Relaxed structures from a DFT study of Cu on Hf's site in HfO2 (P21/c)

They can include metastable forms, forms that only their symmetry keeps from distorting, and reference structures, such as a clean host or a free molecule. Many lattices were held, and may come from another functional. Learned potentials proposed many of the starting structures, and made any amorphous part.

A supercell with the defect (1 Cu, 47 Hf and 96 O atoms, charge -1), relaxed in HSE06:
144
Lattice="-4.2489 10.3633 -5.2169 4.2489 10.3633 5.2169 11.0918 -5.1816 -5.2374" pbc="T T T"
O 5.979 6.638 -7.811
O 6.515 3.717 -7.658
O 6.686 9.077 -7.727
O 8.492 11.258 -7.053
O 8.465 0.832 -7.032
O 3.318 6.02 -7.016
O 8.449 6.078 -6.875
Hf 5.139 4.993 -6.79
Hf 5.096 10.145 -6.754
Hf 7.287 2.369 -6.324
Hf 2.199 7.548 -6.311
Hf 7.272 7.531 -6.327
O 9.037 3.417 -6.089
O -1.197 8.621 -6.066
O 9.067 -1.775 -6.044
O 3.902 3.474 -6.009
O 3.908 8.641 -6.028
O 9.012 8.669 -6.021
O 10.851 1.239 -5.353
O 10.848 6.436 -5.351
O 10.861 11.621 -5.353
O 10.977 -4.017 -5.336
O 5.734 1.251 -5.338
O 0.613 6.449 -5.335
O 5.726 6.426 -5.272
O 0.624 11.623 -5.338
O 5.75 11.631 -5.35
O 6.232 3.924 -5.086
O 1.101 9.116 -5.13
O 6.193 9.13 -5.106
O 8.05 1.722 -4.415
O 2.921 6.916 -4.415
O 8.007 6.956 -4.356
Cu -3.03 10.523 -4.412
O -2.176 12.117 -4.403
O 2.928 12.081 -4.423
O 8.053 12.094 -4.416
Hf 4.654 2.827 -4.151
Hf 9.765 2.809 -4.165
Hf -0.477 8.002 -4.165
Hf 9.745 7.984 -4.154
Hf 9.798 -2.412 -4.083
Hf 4.656 7.988 -4.141
Hf -0.445 13.178 -4.124
Hf 4.652 13.165 -4.149
Hf 9.785 13.193 -4.092
Hf 6.887 0.214 -3.705
Hf 11.984 0.215 -3.713
Hf 1.751 5.415 -3.693
Hf 6.87 5.407 -3.694
Hf 11.97 5.388 -3.727
Hf 1.742 10.574 -3.695
Hf 6.881 10.587 -3.702
Hf 11.984 10.566 -3.715
Hf 6.873 15.764 -3.693
O -1.644 9.634 -3.576
O 8.607 -0.885 -3.424
O 3.467 4.319 -3.403
O 8.609 4.328 -3.441
O 3.462 9.493 -3.416
O 8.593 9.503 -3.416
O 3.478 14.675 -3.425
O 8.563 14.679 -3.432
O 10.419 11.629 -2.753
O 5.315 1.333 -2.732
O 10.424 1.348 -2.742
O 0.181 6.524 -2.729
O 5.297 6.521 -2.701
O 10.428 6.501 -2.738
O 0.193 11.719 -2.722
O 5.307 11.693 -2.738
O 5.284 16.882 -2.734
O 5.79 -1.34 -2.516
O 5.774 3.85 -2.492
O 10.911 3.848 -2.507
O 0.676 3.856 -2.502
O 0.594 9.035 -2.542
O 5.78 9.028 -2.501
O 10.903 9.001 -2.514
O 0.673 14.214 -2.493
O 5.773 14.2 -2.506
O 2.5 0.862 -1.799
O 7.616 0.86 -1.815
O 7.606 6.031 -1.788
O 12.744 6.041 -1.83
O 2.487 6.062 -1.807
O 2.493 11.23 -1.816
O 7.615 11.229 -1.805
O 2.496 16.39 -1.805
Hf -1.027 10.212 -1.577
Hf 4.233 -0.217 -1.545
Hf -0.906 4.949 -1.52
Hf 4.213 4.98 -1.533
Hf 9.34 4.965 -1.54
Hf 9.344 10.141 -1.542
Hf 4.217 10.15 -1.54
Hf -0.905 15.324 -1.517
Hf 4.225 15.323 -1.534
Hf 1.346 2.41 -1.106
Hf 6.442 2.371 -1.094
Hf 11.569 2.381 -1.089
Hf 11.575 7.547 -1.095
Hf 1.289 7.579 -1.097
Hf 6.442 7.556 -1.088
Hf 1.317 12.73 -1.08
Hf 6.461 12.749 -1.085
Hf 1.327 17.896 -1.098
O 8.163 3.449 -0.823
O 3.051 3.464 -0.798
O 13.302 3.461 -0.801
O 3.029 8.648 -0.819
O 8.163 8.632 -0.816
O 3.045 13.815 -0.812
O 4.871 6.439 -0.112
O 9.99 6.441 -0.128
O 4.879 11.62 -0.122
O 0.253 3.899 0.117
O 5.355 3.927 0.114
O 10.462 3.93 0.099
O 0.232 9.101 0.112
O 5.344 9.109 0.103
O 10.48 9.105 0.095
O 0.244 14.285 0.113
O 5.345 14.299 0.108
O 0.281 19.435 0.12
O 2.061 6.909 0.784
O 7.173 6.915 0.807
O 12.304 6.895 0.786
O 2.072 12.072 0.796
O 7.175 12.095 0.81
O 2.069 17.266 0.805
Hf 3.777 7.98 1.063
Hf 8.906 7.988 1.067
Hf 3.786 13.167 1.07
Hf 6.009 5.396 1.522
Hf 6.007 10.582 1.517
O 2.626 4.325 1.8
O 2.61 9.484 1.799
O 7.733 9.507 1.784
O 2.618 14.666 1.802
O 4.447 6.52 2.487
O 4.445 11.708 2.491
O 4.92 9.025 2.713
Hf 3.349 10.12 3.668
